Relaxed surfaces of RbBi2 (P63/mmc)

Miller indices refer to the conventional cell with roughly a = 6.8 Å, c = 11.2 Å. A slab's termination, or an adsorbate's site, needn't be the most stable one. Unless it was free, the lattice is the bulk crystal's, which may come from another functional.

A (21-33) slab (48 Bi and 24 Rb atoms), relaxed in r2SCAN+rVV10 with the first 31 atoms held:
72
Lattice="13.1791 0 0 -1.6883 17.5684 0 0 0 27.4524" pbc="T T F"
Bi 2.287 5.922 11.619
Rb 4.118 11.794 11.734
Bi 11.327 13.753 11.777
Rb 5.357 15.713 11.82
Bi 8.877 4.017 11.935
Bi 8.034 12.804 11.932
Rb 10.708 9.894 12.049
Bi 1.444 9.002 12.563
Bi 4.738 8.054 12.723
Bi 8.031 7.106 12.882
Rb 11.946 6.214 13.397
Bi 1.442 3.304 13.513
Bi 0.599 12.092 13.511
Rb 4.118 0.396 13.626
Bi 11.327 2.355 13.669
Rb 5.357 4.314 13.712
Bi 8.034 1.406 13.824
Bi 7.188 10.187 13.827
Rb 9.02 16.064 13.941
Bi -0.244 15.172 14.455
Bi 3.049 14.224 14.615
Bi 6.343 13.276 14.774
Rb 10.258 12.384 15.289
Bi 0.599 0.693 15.403
Bi -0.247 9.474 15.405
Rb 2.43 6.566 15.517
Bi 9.639 8.525 15.561
Rb 3.669 10.484 15.604
Bi 6.345 7.576 15.716
Bi 5.5 16.357 15.719
Rb 9.02 4.666 15.833
Rb -0.462 15.159 7.898
Rb 6.154 17.24 8.092
Bi 1.619 1.441 8.27
Bi 11.922 0.471 8.493
Bi 3.508 14.265 8.798
Bi 10.174 12.533 9.048
Bi 6.496 13.361 9.16
Rb 0.589 11.264 9.414
Bi 2.394 17.266 9.555
Rb 12.376 3.933 9.837
Rb 5.818 5.46 9.822
Rb 7.22 9.683 9.772
Bi 9.183 15.301 9.79
Bi 3.16 8.483 9.987
Bi -0.578 7.559 10.123
Bi 9.683 6.68 10.203
Bi 3.005 2.817 10.739
Bi 10.044 1.106 10.931
Bi 6.205 1.812 11
Bi 1.628 14.736 11.172
Rb -1.093 17.529 11.661
Bi 6.305 1.926 16.44
Bi 3.214 2.998 16.459
Bi -0.316 3.793 16.492
Bi 11.52 15.672 17.23
Bi 11.962 6.757 17.316
Rb 10.242 0.914 17.532
Bi 5.487 4.948 17.494
Rb 0.663 12.669 17.525
Bi 4.271 13.712 17.512
Bi 8.698 14.634 17.534
Rb 2.011 16.854 17.639
Rb 7.262 11.07 17.773
Bi 11.09 10.039 18.083
Bi 1.773 9.073 18.354
Bi 4.702 8.18 18.471
Bi 11.326 4.37 19.047
Rb 8.489 7.019 19.127
Bi 10.409 12.781 19.164
Bi 3.752 11.154 19.319
Rb 1.878 5.282 19.467

A (21-33) slab (72 Bi and 36 Rb atoms), relaxed in r2SCAN+rVV10 with the first 27 atoms held:
108
Lattice="13.1791 0 0 -1.6883 17.5684 0 0 0 33.1279" pbc="T T F"
Bi -0.244 15.172 14.455
Bi 3.049 14.224 14.615
Bi 6.343 13.276 14.774
Rb 10.258 12.384 15.289
Bi 0.599 0.693 15.403
Bi -0.247 9.474 15.405
Rb 2.43 6.566 15.517
Bi 9.639 8.525 15.561
Rb 3.669 10.484 15.604
Bi 6.345 7.576 15.716
Bi 5.5 16.357 15.719
Rb 9.02 4.666 15.833
Bi -0.244 3.774 16.347
Bi 3.049 2.826 16.507
Bi 6.343 1.878 16.666
Rb 10.258 0.986 17.18
Bi 12.09 6.864 17.294
Bi 11.244 15.644 17.297
Rb 0.742 12.736 17.409
Bi 7.951 14.695 17.452
Rb 1.98 16.655 17.496
Bi 5.5 4.959 17.611
Bi 4.657 13.746 17.608
Rb 7.331 10.836 17.725
Bi 11.247 9.944 18.239
Bi 1.361 8.996 18.398
Bi 4.655 8.048 18.558
Rb -0.009 15.113 7.641
Bi 12.758 0.564 7.904
Bi 2.416 1.457 7.982
Rb 6.221 16.955 8.081
Bi 10.047 12.913 8.629
Bi 3.527 14.156 9.076
Rb 6.176 5.341 9.439
Rb 0.802 11.29 9.427
Bi 6.904 13.284 9.351
Bi 9.698 15.823 9.42
Bi 3.691 8.253 9.523
Rb 7.366 9.605 9.686
Bi 2.593 17.128 9.714
Rb 12.59 3.849 9.779
Bi -0.226 7.775 10.163
Bi 10.026 6.859 10.275
Bi 3.318 2.835 10.633
Bi 6.333 1.814 10.804
Bi 9.924 1.12 10.966
Bi 2.463 6.004 11.068
Bi 11.405 13.98 11.263
Rb 0.776 0.174 11.508
Bi 1.648 14.577 11.51
Bi 9.14 4.032 11.755
Rb 4.217 11.617 11.794
Rb 5.548 15.725 11.926
Rb 10.746 10.168 12.075
Bi 8.092 12.788 12.11
Bi 4.697 7.888 12.431
Bi 1.375 9.032 12.634
Bi 8.155 7.225 12.768
Bi 11.368 2.376 13.528
Rb 12.028 6.188 13.47
Bi 0.618 12.057 13.512
Bi 8.241 1.45 13.579
Rb 4.172 0.38 13.683
Bi 1.557 3.316 13.693
Rb 5.498 4.307 13.653
Bi 7.21 10.183 13.822
Rb 9.129 16.068 13.865
Rb 8.549 7.164 19.114
Bi 10.312 13.013 19.246
Rb 0.663 1.315 19.299
Bi 11.12 4.094 19.257
Rb 1.968 5.272 19.284
Bi 7.996 3.299 19.472
Bi 3.753 11.143 19.47
Bi 4.485 2.302 19.617
Rb 5.547 17.041 19.609
Bi 9.359 16.066 20.183
Bi 2.836 14.218 20.52
Bi -0.307 15.175 20.494
Rb 6.798 13.229 20.815
Bi 10.279 1.689 21.134
Rb 12.102 7.462 21.134
Bi 9.464 10.5 21.12
Rb 0.272 11.433 21.102
Bi 2.748 8.444 21.446
Bi 1.951 17.347 21.392
Rb 5.531 5.576 21.511
Bi 6.306 9.468 21.453
Bi -0.073 3.917 22.1
Bi 9.326 4.68 22.177
Bi 2.866 2.88 22.352
Bi 4.841 15.473 23.029
Bi 7.782 16.376 22.986
Bi 8.517 7.73 23.136
Rb 6.718 1.833 23.211
Bi 2.036 5.886 23.246
Rb 10.46 13.636 23.222
Bi 1.099 14.554 23.282
Rb 0.221 0.232 23.357
Rb 3.859 11.813 23.444
Bi 11.457 10.021 23.904
Bi 7.683 10.98 23.871
Bi 1.188 9.105 24.187
Bi 7.706 5.307 24.725
Bi 6.908 13.939 24.688
Rb 5.01 7.924 24.921
Bi 0.308 12.028 24.994
Rb 11.55 6.159 25.1
